Relaxed structures: P63/mmc CuScO2(11-22) on Pm-3m BaSnO3(100)

1 cell of CuScO2(11-22) on 4 of BaSnO3(100), with [1-100] along [011]; the film is strained by +4.8% and −1.4% in the plane and −0.6% along its normal. The learned potential PET-MAD placed the film on the substrate, for up to three pairs of terminations. DFT then relaxed up to 6 Å on each side of the interface, with the rest of the substrate held and the rest of the film rigid, and the same atoms of each slab alone.

The interface (20 Ba, 24 Cu, 108 O, 24 Sc and 20 Sn atoms), relaxed in r2SCAN+rVV10:
196
Lattice="4.1233 4.1233 0 -8.2465 8.2465 0 0 0 51.2" pbc="T T F"
O 2.059 2.06 6.795
O -2.065 6.183 6.795
O 2.059 6.183 6.795
O -2.065 10.307 6.795
Ba -4.122 4.122 6.919
Ba 0.001 4.122 6.919
Ba -8.245 8.245 6.919
Ba -4.122 8.245 6.919
Sn 2.06 2.059 8.834
Sn -2.063 6.183 8.834
Sn 2.061 6.183 8.834
Sn -2.063 10.306 8.834
O 0 2.06 8.855
O -2.061 4.122 8.855
O 2.062 4.122 8.855
O -4.123 6.183 8.855
O 0 6.183 8.855
O -6.184 8.245 8.855
O -2.061 8.245 8.855
O -4.123 10.306 8.855
O -2.063 2.062 10.905
O 2.061 2.062 10.905
Ba -0.003 4.12 10.934
Ba 4.121 4.12 10.934
O -6.186 6.185 10.905
O -2.063 6.185 10.905
Ba -4.126 8.244 10.934
Ba -0.002 8.244 10.934
Sn -2.062 2.062 12.968
O 0 2.062 12.968
Sn 2.062 2.062 12.968
O -2.062 4.123 12.968
O 2.062 4.123 12.968
Sn -6.185 6.185 12.968
O -4.123 6.185 12.968
Sn -2.062 6.185 12.968
O 0 6.185 12.968
O -6.185 8.246 12.968
O -2.062 8.246 12.968
O -4.123 10.308 12.968
Ba 0 0 15.03
O -2.062 2.062 15.03
O 2.062 2.062 15.03
Ba -4.123 4.123 15.03
Ba 0 4.123 15.03
O -6.185 6.185 15.03
O -2.062 6.185 15.03
Ba -4.123 8.246 15.03
Sn -2.062 2.062 17.091
O 0 2.062 17.091
Sn 2.062 2.062 17.091
O -2.062 4.123 17.091
O 2.062 4.123 17.091
Sn -6.185 6.185 17.091
O -4.123 6.185 17.091
Sn -2.062 6.185 17.091
O 0 6.185 17.091
O -6.185 8.246 17.091
O -2.062 8.246 17.091
O -4.123 10.308 17.091
Ba 0 0 19.153
O -2.062 2.062 19.153
O 2.062 2.062 19.153
Ba -4.123 4.123 19.153
Ba 0 4.123 19.153
O -6.185 6.185 19.153
O -2.062 6.185 19.153
Ba -4.123 8.246 19.153
O -0.007 2.046 21.184
Sn 2.049 2.06 21.209
O -2.07 4.127 21.234
O 2.05 4.119 21.182
Sn -6.17 6.19 21.198
O -4.116 6.226 21.175
Sn -2.059 6.199 21.215
Sn 2.058 6.175 21.216
O -6.194 8.246 21.231
O -2.024 8.255 21.189
O -4.118 10.29 21.233
O -0.003 6.183 21.256
O -1.982 2.039 23.28
O 2.054 2.131 23.26
Ba -0.041 4.076 23.303
Ba 4.071 4.094 23.269
Ba -4.058 4.154 23.278
O -2.194 6.225 23.286
Ba -4.092 8.297 23.254
O -2.002 10.241 23.261
O 0.033 6.243 24.97
O -6.139 8.248 24.974
O -0.105 1.925 25.331
Sn 1.904 1.969 25.313
Sn 2.003 5.992 25.342
Sn -6.109 6.263 25.277
Sn -1.935 6.345 25.325
O -2.05 8.36 25.349
O 1.941 3.978 25.373
O -1.963 4.206 25.452
O -4.142 10.355 25.467
O -4.01 6.152 25.57
O 1.662 6.295 27.331
O -6.202 6.641 27.338
Sc -1.97 4.134 27.437
Cu -4.348 5.758 27.452
O -1.532 6.248 27.489
O -6.149 9.876 27.478
Sc -4.133 10.457 27.473
Cu 0.894 2.797 28.241
Cu -2.683 7.514 28.192
O -0.364 4.041 28.689
Sc 0.25 6.083 28.749
O -3.911 8.805 28.652
Sc -5.962 8.141 28.768
O -3.261 4.049 29.102
O -3.886 11.666 29.123
Cu 3.126 4.639 29.692
Cu -4.466 5.244 29.756
O 1.87 5.874 30.168
O -5.709 6.507 30.185
Sc -1.558 3.781 30.441
Sc -3.64 9.965 30.437
O -0.885 5.831 30.62
O -5.685 9.267 30.606
Cu 1.31 2.255 31.091
Cu -2.109 7.081 31.112
O 0.101 3.501 31.671
O -3.352 8.3 31.666
Sc 0.774 5.56 31.91
Sc -5.418 7.635 31.921
O -2.65 3.486 32.201
O -3.332 11.048 32.199
Cu 3.684 4.043 32.684
Cu -3.881 4.723 32.687
O 2.447 5.277 33.189
O -5.122 5.956 33.189
Sc -0.98 3.194 33.458
Sc -3.04 9.382 33.456
O -0.285 5.234 33.727
O -5.083 8.684 33.726
Cu -1.515 6.48 34.224
Cu -6.319 9.924 34.221
O 0.69 2.911 34.726
O -2.756 7.713 34.726
Sc 1.387 4.951 34.995
Sc -4.797 7.016 34.993
O -2.043 2.869 35.264
O -2.717 10.441 35.263
Cu -3.272 4.114 35.76
Cu -3.954 11.681 35.758
O 3.056 4.668 36.263
O -4.513 5.347 36.263
Sc -0.371 2.585 36.532
Sc -2.431 8.773 36.53
O 0.323 4.626 36.801
O -4.474 8.075 36.799
Cu -0.906 5.871 37.297
Cu -5.711 9.315 37.294
O 1.299 2.302 37.8
O -2.147 7.104 37.8
Sc 1.995 4.342 38.069
Sc -4.188 6.407 38.067
O -1.434 2.26 38.337
O -2.108 9.833 38.336
Cu -2.664 3.505 38.834
Cu -3.345 11.072 38.831
O 3.665 4.059 39.337
O -3.904 4.739 39.337
Sc -1.809 8.152 39.615
Sc 0.248 1.964 39.651
O 0.902 4.041 39.844
O -3.876 7.49 39.851
Cu -0.323 5.27 40.395
Cu -5.099 8.751 40.355
O -1.555 6.517 40.894
O -6.337 9.969 40.869
Sc 2.548 3.755 41.089
Sc -3.58 5.835 41.057
O -0.833 1.648 41.407
O -1.495 9.247 41.376
Cu -2.03 2.926 41.844
Cu -2.814 10.441 41.753
O -4.002 11.67 42.332
O -3.276 4.155 42.37
Sc -1.184 7.575 42.811
Sc 0.811 1.35 42.891
O 1.452 3.483 42.91
O -3.292 6.95 42.903
Cu 0.15 4.696 43.278
Cu -4.485 8.262 43.346
O -1.096 5.848 43.904
Cu -5.826 6.316 43.862
O -5.609 9.517 43.905
Sc 3.12 3.271 44.027
Sc -3.022 5.281 43.988
O -0.291 0.874 44.414
O -0.82 8.881 44.381

The strained slab of P63/mmc CuScO2(11-22) alone (24 Cu, 48 O and 24 Sc atoms), relaxed in r2SCAN+rVV10:
96
Lattice="4.1233 4.1233 0 -8.2465 8.2465 0 0 0 30.72" pbc="T T F"
O 1.284 6.691 6.708
O -6.437 6.946 6.737
Sc -2.123 4.293 7.108
Sc -4.225 10.534 7.132
O -1.644 6.288 7.235
Cu -1.418 9.529 7.245
O -6.148 9.965 7.227
Cu 0.845 2.854 7.842
Cu -2.74 7.566 7.776
O -0.453 4.069 8.205
Sc 0.194 6.199 8.24
O -3.95 8.858 8.214
Sc -6.06 8.239 8.313
O -3.241 4.126 8.803
O -3.965 11.651 8.758
Cu 3.04 4.623 9.302
Cu -4.438 5.352 9.355
O 1.839 5.905 9.714
O -5.74 6.551 9.745
Sc -1.538 3.797 10.039
Sc -3.663 9.969 10.062
O -5.685 9.287 10.227
O -0.904 5.831 10.252
Cu 1.331 2.282 10.724
Cu -2.139 7.049 10.765
O 0.112 3.516 11.274
O -3.362 8.306 11.262
Sc 0.763 5.589 11.482
Sc -5.427 7.649 11.512
O -2.65 3.498 11.797
O -3.336 11.058 11.794
Cu 3.681 4.056 12.279
Cu -3.885 4.735 12.282
O 2.444 5.29 12.785
O -5.125 5.969 12.785
Sc -0.983 3.207 13.054
Sc -3.043 9.394 13.052
O -0.289 5.247 13.322
O -5.086 8.697 13.321
Cu -1.519 6.492 13.819
Cu -6.323 9.936 13.816
O 0.687 2.924 14.322
O -2.759 7.726 14.322
Sc 1.383 4.964 14.59
Sc -4.8 7.028 14.589
O -2.046 2.881 14.859
O -2.72 10.454 14.858
Cu -3.276 4.126 15.356
Cu -3.957 11.694 15.353
O 3.053 4.681 15.858
O -4.516 5.36 15.858
Sc -0.374 2.598 16.127
Sc -2.434 8.786 16.125
O 0.32 4.638 16.396
O -4.477 8.088 16.395
Cu -0.91 5.884 16.893
Cu -5.714 9.328 16.89
O 1.296 2.315 17.395
O -2.15 7.117 17.395
Sc 1.992 4.355 17.664
Sc -4.191 6.42 17.662
O -1.437 2.272 17.933
O -2.111 9.845 17.932
Cu -2.667 3.518 18.43
Cu -3.348 11.085 18.427
O 3.662 4.072 18.932
O -3.908 4.751 18.932
Sc 0.245 1.976 19.247
Sc -1.813 8.165 19.21
O 0.899 4.054 19.439
O -3.879 7.503 19.447
Cu -0.326 5.283 19.991
Cu -5.102 8.764 19.95
O -1.558 6.53 20.489
O -6.34 9.982 20.464
Sc 2.544 3.768 20.684
Sc -3.583 5.848 20.652
O -0.836 1.661 21.003
O -1.498 9.26 20.972
Cu -2.818 10.453 21.349
Cu -2.033 2.939 21.439
O -4.005 11.682 21.927
O -3.28 4.168 21.966
Sc -1.188 7.588 22.406
Sc 0.808 1.363 22.487
O 1.448 3.495 22.506
O -3.295 6.963 22.499
Cu 0.146 4.709 22.874
Cu -4.488 8.274 22.942
O -1.099 5.861 23.5
Cu -5.829 6.329 23.458
O -5.612 9.53 23.5
Sc 3.117 3.284 23.623
Sc -3.025 5.294 23.583
O -0.295 0.887 24.01
O -0.823 8.894 23.977

The interface (20 Ba, 24 Cu, 108 O, 24 Sc and 20 Sn atoms), relaxed in r2SCAN+rVV10:
196
Lattice="4.1233 4.1233 0 -8.2465 8.2465 0 0 0 51.84" pbc="T T F"
O 2.059 2.06 6.657
O -2.065 6.183 6.657
O 2.059 6.183 6.657
O -2.065 10.307 6.657
Ba -4.122 4.122 6.781
Ba 0.001 4.122 6.781
Ba -8.245 8.245 6.781
Ba -4.122 8.245 6.781
O 0 2.06 8.717
Sn 2.06 2.059 8.695
O -2.061 4.122 8.717
O 2.062 4.122 8.717
O -4.123 6.183 8.717
Sn -2.063 6.183 8.695
O 0 6.183 8.717
Sn 2.061 6.183 8.695
O -6.184 8.245 8.717
O -2.061 8.245 8.717
O -4.123 10.306 8.717
Sn -2.063 10.306 8.695
O -2.063 2.062 10.766
O 2.061 2.062 10.766
Ba -0.003 4.12 10.795
Ba 4.121 4.12 10.795
O -6.186 6.185 10.766
O -2.063 6.185 10.766
Ba -4.126 8.244 10.795
Ba -0.002 8.244 10.795
Sn -2.062 2.062 12.829
O 0 2.062 12.829
Sn 2.062 2.062 12.829
O -2.062 4.123 12.829
O 2.062 4.123 12.829
Sn -6.185 6.185 12.829
O -4.123 6.185 12.829
Sn -2.062 6.185 12.829
O 0 6.185 12.829
O -6.185 8.246 12.829
O -2.062 8.246 12.829
O -4.123 10.308 12.829
Ba 0 0 14.891
O -2.062 2.062 14.891
O 2.062 2.062 14.891
Ba -4.123 4.123 14.891
Ba 0 4.123 14.891
O -6.185 6.185 14.891
O -2.062 6.185 14.891
Ba -4.123 8.246 14.891
Sn -2.062 2.062 16.953
O 0 2.062 16.953
Sn 2.062 2.062 16.953
O -2.062 4.123 16.953
O 2.062 4.123 16.953
Sn -6.185 6.185 16.953
O -4.123 6.185 16.953
Sn -2.062 6.185 16.953
O 0 6.185 16.953
O -6.185 8.246 16.953
O -2.062 8.246 16.953
O -4.123 10.308 16.953
Ba 0 0 19.014
O -2.062 2.062 19.014
O 2.062 2.062 19.014
Ba -4.123 4.123 19.014
Ba 0 4.123 19.014
O -6.185 6.185 19.014
O -2.062 6.185 19.014
Ba -4.123 8.246 19.014
O -2.062 4.122 21.035
O -6.133 8.253 21.048
O 0.008 2.031 21.077
Sn 2.07 2.073 21.07
O 2.042 4.124 21.091
Sn -6.181 6.193 21.069
O -4.129 6.172 21.083
Sn -2.066 6.17 21.079
O -0.011 6.193 21.08
Sn 2.052 6.186 21.077
O -2.086 8.248 21.083
O -4.115 10.356 21.053
Ba -4.089 8.268 23.035
Ba 0.036 0.064 23.115
O -2.044 2.146 23.116
Ba -0.04 4.09 23.143
O -6.142 10.221 23.142
O -2.122 10.327 23.149
O -2.082 6.177 23.151
Ba -0.033 8.197 23.169
O 2.162 4.14 24.8
O -0.084 6.003 25.101
O -4.093 6.53 25.056
Sn 2.138 2.174 25.189
O -2.286 4.007 25.19
Sn -2.094 6.002 25.223
Sn 1.929 6.103 25.19
Sn -6.131 6.288 25.199
O -6.274 8.333 25.25
O -0.038 2.17 25.328
O -1.821 8.331 25.332
O -4.037 10.084 25.389
Cu -4.319 8.286 26.179
O 2.006 2.565 27.171
O -2.346 6.284 27.212
O 2.116 5.734 27.318
Sc 0.017 2.186 27.373
O -5.622 6.234 27.363
Sc -1.829 8.253 27.364
Cu -6.745 7.497 28.102
Cu 0.982 6.913 28.15
O 0.243 0.52 28.517
Sc 2.335 3.944 28.628
O -0.25 8.17 28.611
Sc -3.77 6.102 28.675
O 0.277 3.366 29.03
O -3.133 8.143 28.984
Cu -4.383 9.367 29.509
Cu -0.942 4.591 29.599
O -5.638 10.593 30.021
O -2.172 5.853 30.057
Sc 0.557 1.661 30.316
Sc -1.489 7.9 30.35
O 2.627 5.096 30.488
O -4.912 5.815 30.512
Cu 1.388 6.335 30.983
Cu -6.154 7.052 30.986
O -7.406 8.254 31.548
O 0.183 7.588 31.559
Sc 2.908 3.455 31.787
Sc -3.265 5.518 31.805
O 0.872 2.752 32.075
O -2.565 7.565 32.097
Cu -0.358 3.996 32.569
Cu -3.8 8.798 32.572
O -1.595 5.229 33.074
O -5.041 10.032 33.074
Sc -0.898 7.27 33.343
Sc -7.082 9.334 33.341
O 3.245 4.513 33.611
O -4.328 5.187 33.612
Cu 2.008 5.753 34.106
Cu -5.558 6.432 34.108
O 0.771 6.987 34.611
O -6.798 7.666 34.611
Sc -2.656 4.904 34.88
Sc -4.716 11.091 34.878
O 1.488 2.147 35.147
O -1.962 6.944 35.149
Cu 0.251 3.387 35.642
Cu -3.192 8.19 35.645
O -0.986 4.621 36.148
O -4.432 9.423 36.148
Sc -0.29 6.661 36.417
Sc -6.473 8.725 36.415
O 3.854 3.905 36.684
O -3.719 4.578 36.686
Cu 2.617 5.144 37.179
Cu -4.949 5.824 37.182
O 1.38 6.378 37.685
O -6.189 7.057 37.685
Sc -2.047 4.295 37.953
Sc -4.107 10.483 37.952
O -1.353 6.335 38.222
O -6.15 9.785 38.221
Cu 0.86 2.778 38.716
Cu -2.583 7.581 38.719
O -0.377 4.012 39.222
O -3.823 8.814 39.221
Sc 0.308 6.069 39.449
Sc -5.855 8.109 39.523
O -3.119 3.983 39.747
O -3.779 11.541 39.742
Cu 3.246 4.544 40.198
Cu -4.361 5.207 40.275
O 2.026 5.797 40.684
O -5.595 6.445 40.766
Sc -1.465 3.756 41.035
Sc -3.51 9.879 40.969
O -0.707 5.729 41.285
O -5.527 9.166 41.298
Cu -1.92 6.999 41.711
Cu 1.519 2.185 41.822
O -3.195 8.166 42.239
O 0.228 3.431 42.27
Sc 1.079 5.387 42.399
Sc -5.233 7.464 42.7
O -2.499 3.304 42.838
O -3.191 10.915 42.818
Cu -3.836 4.506 43.154
Cu 3.68 3.75 43.292
O 2.498 5.025 43.708
O -5.091 5.667 43.725
Sc -2.92 9.265 43.884
Sc -0.67 2.616 43.961
O -4.793 8.676 44.294
Cu -6.167 9.835 44.64
O 0.699 2.567 45.192

The strained slab of P63/mmc CuScO2(11-22) alone (24 Cu, 48 O and 24 Sc atoms), relaxed in r2SCAN+rVV10:
96
Lattice="4.1233 4.1233 0 -8.2465 8.2465 0 0 0 33.6" pbc="T T F"
O -3.66 9.02 7.262
Cu -5.023 10.024 7.818
O 1.834 2.908 8.167
Sc -2.306 9.002 8.499
Sc -0.038 2.337 8.571
O 2.137 5.928 8.739
O -5.453 6.59 8.744
Cu -6.62 7.861 9.206
Cu 0.879 7.095 9.289
O 0.238 0.692 9.644
O -0.458 8.295 9.603
Sc 2.283 4.125 9.746
Sc -4.042 6.205 10.054
O 0.244 3.433 10.22
O -3.186 8.159 10.185
Cu -4.488 9.4 10.609
Cu -1.039 4.582 10.76
O -2.253 5.851 11.163
O -5.677 10.669 11.156
Sc -1.484 7.824 11.402
Sc 0.553 1.724 11.483
O 2.64 5.151 11.69
O -4.991 5.787 11.771
Cu 1.407 6.386 12.174
Cu -6.192 7.058 12.252
O 0.165 7.605 12.704
O -7.42 8.3 12.709
Sc 2.903 3.484 12.927
Sc -3.267 5.521 12.999
O 0.873 2.789 13.249
O -2.579 7.571 13.222
Cu -0.368 4.017 13.725
Cu -3.811 8.819 13.728
O -1.605 5.25 14.23
O -5.051 10.053 14.23
Sc -0.909 7.291 14.499
Sc -7.092 9.355 14.497
O 3.234 4.534 14.767
O -4.338 5.208 14.768
Cu 1.998 5.774 15.262
Cu -5.568 6.453 15.265
O 0.761 7.008 15.767
O -6.808 7.687 15.767
Sc -2.666 4.925 16.036
Sc -4.726 11.112 16.034
O 1.477 2.168 16.304
O -1.972 6.965 16.305
Cu 0.24 3.408 16.799
Cu -3.202 8.21 16.802
O -0.997 4.642 17.304
O -4.442 9.444 17.304
Sc -0.3 6.682 17.573
Sc -6.484 8.746 17.571
O 3.843 3.925 17.84
O -3.729 4.599 17.842
Cu 2.606 5.165 18.335
Cu -4.959 5.845 18.338
O 1.369 6.399 18.841
O -6.2 7.078 18.841
Sc -2.058 4.316 19.11
Sc -4.118 10.504 19.108
O -1.363 6.356 19.379
O -6.161 9.806 19.377
Cu 0.849 2.799 19.872
Cu -2.593 7.602 19.875
O -0.388 4.033 20.378
O -3.834 8.835 20.378
Sc 0.297 6.09 20.605
Sc -5.865 8.13 20.679
O -3.13 4.004 20.903
O -3.79 11.562 20.898
Cu 3.236 4.565 21.354
Cu -4.371 5.228 21.431
O 2.016 5.818 21.841
O -5.606 6.466 21.923
Sc -3.521 9.9 22.125
Sc -1.476 3.777 22.191
O -0.718 5.75 22.441
O -5.538 9.187 22.454
Cu -1.93 7.02 22.867
Cu 1.508 2.206 22.978
O 0.218 3.452 23.426
O -3.206 8.187 23.395
Sc 1.069 5.408 23.555
Sc -5.243 7.485 23.856
O -2.51 3.325 23.995
O -3.201 10.936 23.974
Cu -3.847 4.527 24.31
Cu 3.67 3.771 24.448
O 2.487 5.046 24.864
O -5.102 5.688 24.881
Sc -2.93 9.286 25.04
Sc -0.681 2.638 25.117
O -4.803 8.697 25.45
Cu -6.177 9.855 25.796
O 0.688 2.588 26.348

The interface (20 Ba, 24 Cu, 108 O, 24 Sc and 20 Sn atoms), relaxed in r2SCAN+rVV10:
196
Lattice="4.1233 4.1233 0 -8.2465 8.2465 0 0 0 51.84" pbc="T T F"
O 2.059 2.06 6.563
O -2.065 6.183 6.563
O 2.059 6.183 6.563
O -2.065 10.307 6.563
Ba -4.122 4.122 6.687
Ba 0.001 4.122 6.687
Ba -8.245 8.245 6.687
Ba -4.122 8.245 6.687
O 0 2.06 8.624
Sn 2.06 2.059 8.602
O -2.061 4.122 8.624
O 2.062 4.122 8.624
O -4.123 6.183 8.624
Sn -2.063 6.183 8.602
O 0 6.183 8.624
Sn 2.061 6.183 8.602
O -6.184 8.245 8.624
O -2.061 8.245 8.624
O -4.123 10.306 8.624
Sn -2.063 10.306 8.602
O -2.063 2.062 10.673
O 2.061 2.062 10.673
Ba -0.003 4.12 10.702
Ba 4.121 4.12 10.702
O -6.186 6.185 10.673
O -2.063 6.185 10.673
Ba -4.126 8.244 10.702
Ba -0.002 8.244 10.702
Sn -2.062 2.062 12.736
O 0 2.062 12.736
Sn 2.062 2.062 12.736
O -2.062 4.123 12.736
O 2.062 4.123 12.736
Sn -6.185 6.185 12.736
O -4.123 6.185 12.736
Sn -2.062 6.185 12.736
O 0 6.185 12.736
O -6.185 8.246 12.736
O -2.062 8.246 12.736
O -4.123 10.308 12.736
Ba 0 0 14.798
O -2.062 2.062 14.798
O 2.062 2.062 14.798
Ba -4.123 4.123 14.798
Ba 0 4.123 14.798
O -6.185 6.185 14.798
O -2.062 6.185 14.798
Ba -4.123 8.246 14.798
Sn -2.062 2.062 16.86
O 0 2.062 16.86
Sn 2.062 2.062 16.86
O -2.062 4.123 16.86
O 2.062 4.123 16.86
Sn -6.185 6.185 16.86
O -4.123 6.185 16.86
Sn -2.062 6.185 16.86
O 0 6.185 16.86
O -6.185 8.246 16.86
O -2.062 8.246 16.86
O -4.123 10.308 16.86
Ba 0 0 18.921
O -2.062 2.062 18.921
O 2.062 2.062 18.921
Ba -4.123 4.123 18.921
Ba 0 4.123 18.921
O -6.185 6.185 18.921
O -2.062 6.185 18.921
Ba -4.123 8.246 18.921
O -0.007 2.062 20.91
O -2.043 4.123 20.924
O -6.209 8.254 20.874
Sn 2.029 2.047 20.981
Sn -2.042 2.077 20.991
Sn -6.19 6.194 20.965
O -4.117 6.192 20.961
Sn -2.049 6.183 20.986
O 0.028 6.187 21.041
O -2.053 8.252 21.032
O -4.156 10.307 21.022
O 2.053 4.121 21.066
Ba -4.039 4.149 23.049
Ba 4.063 4.1 22.993
O -2.054 5.996 23.04
O -6.189 6.452 22.98
Ba -4.181 8.232 22.993
O 1.834 1.919 23.094
O -1.851 2.152 23.111
Ba 0.023 4.157 23.093
O -2.081 8.297 24.523
O -4.182 10.402 24.837
O 0.078 6.237 24.946
O 2.071 4.099 24.952
Sn -2.19 10.244 24.97
O -4.154 6.163 25.054
Sn -1.946 6.332 25.057
Sn -6.173 10.278 25.13
Sn 2.107 6.117 25.167
O -1.971 4.105 25.324
O -5.862 8.235 25.448
O 0.083 2.086 25.816
Cu -2.903 4.32 26.895
Sc -4.439 7.015 26.924
O -2.344 7.001 26.88
O -2.232 10.166 27.029
Cu -3.502 11.384 27.665
O -4.097 5.109 28.036
O 3.546 4.41 28.065
Sc 0.039 2.249 28.154
Sc -1.899 8.448 28.255
O 0.514 4.21 28.482
O -4 7.955 28.645
Cu -0.617 5.459 29.092
Cu -5.289 9.124 29.099
O 1.63 2.042 29.416
Sc 2.251 4.16 29.591
O -1.721 6.824 29.596
Sc -3.764 6.159 29.806
O -1.11 2.064 29.902
O -1.726 9.632 30.024
Cu -2.26 3.324 30.502
Cu -3.016 10.862 30.464
O -3.534 4.504 31.039
O -4.254 12.093 30.999
Sc 0.544 1.759 31.245
Sc -1.492 7.97 31.303
O 1.253 3.785 31.52
O -3.529 7.266 31.574
Cu 0.013 5.027 31.994
Cu -4.78 8.492 32.039
O -1.202 6.286 32.528
O -6.003 9.73 32.528
Sc 2.94 3.524 32.796
Sc -3.244 5.588 32.794
O -0.489 1.441 33.065
O -1.163 9.014 33.064
Cu -1.719 2.687 33.562
Cu -2.4 10.254 33.559
O -2.96 3.92 34.064
O -3.637 11.488 34.064
Sc -0.878 7.346 34.331
Sc -7.064 9.404 34.333
O 1.877 3.198 34.602
O -2.921 6.648 34.601
Cu 0.647 4.444 35.099
Cu -4.157 7.888 35.096
O -0.594 5.677 35.601
O -5.394 9.122 35.601
Sc -2.635 4.98 35.868
Sc -4.698 11.162 35.87
O 0.119 0.833 36.139
O -0.555 8.405 36.138
Cu -1.111 2.078 36.636
Cu -1.792 9.645 36.633
O -2.351 3.311 37.138
O -3.028 10.879 37.138
Sc -0.269 6.737 37.405
Sc -6.455 8.796 37.407
O 2.485 2.59 37.676
O -2.312 6.039 37.674
Cu 1.255 3.835 38.172
Cu -3.549 7.279 38.169
O 0.015 5.069 38.675
O -4.786 8.513 38.675
Sc -2.026 4.371 38.942
Sc -4.089 10.553 38.944
O 0.054 7.797 39.211
O -7.518 8.47 39.213
Cu -0.522 1.454 39.701
Cu -1.189 9.023 39.713
O -1.752 2.697 40.214
O -2.425 10.263 40.19
Sc 0.318 6.15 40.414
Sc -5.833 8.142 40.514
O -1.696 5.419 40.743
O -5.171 10.237 40.707
Cu 1.871 3.264 41.133
Cu -2.918 6.677 41.257
O 0.634 4.448 41.697
O -4.175 7.914 41.717
Sc -3.495 9.914 41.96
Sc -1.413 3.746 42.129
O 0.643 7.207 42.255
O -6.944 7.878 42.271
Cu -0.019 0.803 42.693
Cu -0.685 8.371 42.687
O -1.282 1.963 43.228
Cu 1.924 2.048 43.213
O -1.85 9.653 43.202
Sc 0.892 5.557 43.343
O -0.988 4.975 43.722
Sc -5.198 7.499 43.781
O -4.646 9.713 43.782
Cu -2.191 6.286 44.098
O -3.373 7.495 44.716
Sc -2.983 9.503 44.892
O -6.325 7.079 45.294

The strained slab of P63/mmc CuScO2(11-22) alone (24 Cu, 48 O and 24 Sc atoms), relaxed in r2SCAN+rVV10:
96
Lattice="4.1233 4.1233 0 -8.2465 8.2465 0 0 0 32" pbc="T T F"
O -2.552 7.303 6.609
Sc -4.488 6.871 7.004
O -2.286 10.357 7.103
Cu -2.231 5.597 7.511
Cu -3.454 11.591 7.712
O -4.115 5.169 8.009
O 3.553 4.599 8.114
Sc -2.053 8.58 8.1
Sc -0.03 2.364 8.513
O 0.553 4.301 8.634
O -4.127 7.919 8.661
Cu -0.582 5.562 9.202
Cu -5.411 9.057 9.206
O 1.626 2.095 9.593
O -1.779 6.875 9.588
Sc 2.327 4.158 9.713
Sc -3.88 6.179 9.877
O -1.135 2.083 10.142
O -1.774 9.638 10.074
Cu -3.013 10.89 10.556
Cu -2.33 3.322 10.693
O -3.592 4.536 11.12
O -4.256 12.116 11.095
Sc -1.536 7.993 11.34
Sc 0.565 1.78 11.426
O 1.256 3.831 11.627
O -3.551 7.278 11.642
Cu 0.02 5.073 12.112
Cu -4.798 8.504 12.124
O -1.219 6.306 12.627
O -6.02 9.75 12.627
Sc 2.923 3.544 12.896
Sc -3.26 5.608 12.894
O -0.506 1.461 13.165
O -1.18 9.034 13.163
Cu -1.736 2.707 13.661
Cu -2.417 10.274 13.658
O -2.976 3.94 14.164
O -3.654 11.508 14.164
Sc 1.166 1.178 14.432
Sc -0.894 7.366 14.431
O 1.86 3.219 14.701
O -2.937 6.668 14.7
Cu 0.63 4.464 15.198
Cu -4.174 7.908 15.195
O -0.61 5.697 15.7
O -5.411 9.142 15.701
Sc -2.652 5 15.967
Sc -4.715 11.182 15.969
O 0.103 0.853 16.238
O -0.571 8.425 16.237
Cu -1.127 2.098 16.735
Cu -1.808 9.665 16.732
O -2.368 3.331 17.237
O -3.045 10.899 17.237
Sc -0.286 6.757 17.504
Sc -6.472 8.816 17.506
O 2.469 2.61 17.775
O -2.329 6.059 17.774
Cu 1.239 3.855 18.272
Cu -3.566 7.299 18.269
O -0.002 5.089 18.774
O -4.802 8.533 18.774
Sc -2.043 4.391 19.041
Sc -4.106 10.573 19.043
O 0.037 7.817 19.311
O -7.535 8.49 19.312
Cu -0.539 1.474 19.801
Cu -1.206 9.043 19.812
O -1.769 2.717 20.313
O -2.442 10.283 20.29
Sc 0.301 6.17 20.513
Sc -5.85 8.162 20.613
O -1.712 5.439 20.843
O -5.188 10.257 20.806
Cu 1.854 3.284 21.233
Cu -2.935 6.697 21.356
O 0.618 4.468 21.796
O -4.192 7.934 21.817
Sc -3.512 9.934 22.06
Sc -1.43 3.766 22.228
O 0.626 7.227 22.355
O -6.961 7.898 22.37
Cu -0.035 0.823 22.793
Cu -0.702 8.391 22.786
O -1.299 1.983 23.328
Cu 1.907 2.068 23.312
O -1.866 9.674 23.301
Sc 0.875 5.577 23.442
O -1.005 4.995 23.821
Sc -5.215 7.519 23.881
O -4.663 9.733 23.881
Cu -2.208 6.306 24.198
O -3.39 7.515 24.815
Sc -3 9.523 24.991
O -6.342 7.099 25.393
